Relaxed surfaces of Nd2V3O10 (I4/mmm)

Miller indices refer to the conventional cell with roughly a = 3.8 Å, c = 24.5 Å. A slab's termination, or an adsorbate's site, needn't be the most stable one. Unless it was free, the lattice is the bulk crystal's, which may come from another functional.

A (001) slab (2 Nd, 10 O and 3 V atoms, net moment 0.7 μB), relaxed in r2SCAN:
15
Lattice="3.6921 0 0 0 3.6894 0 0 0 27.4676" pbc="T T F"
O 0 0 7.761
V 0 0 9.313
O 1.846 0 9.853
O 0 1.845 9.853
Nd 1.846 1.845 11.475
O 0 0 11.826
V 0 0 13.734
O 1.846 0 13.734
O 0 1.845 13.734
O 0 0 15.642
Nd 1.846 1.845 15.992
O 1.846 0 17.615
O 0 1.845 17.615
V 0 0 18.154
O 0 0 19.707
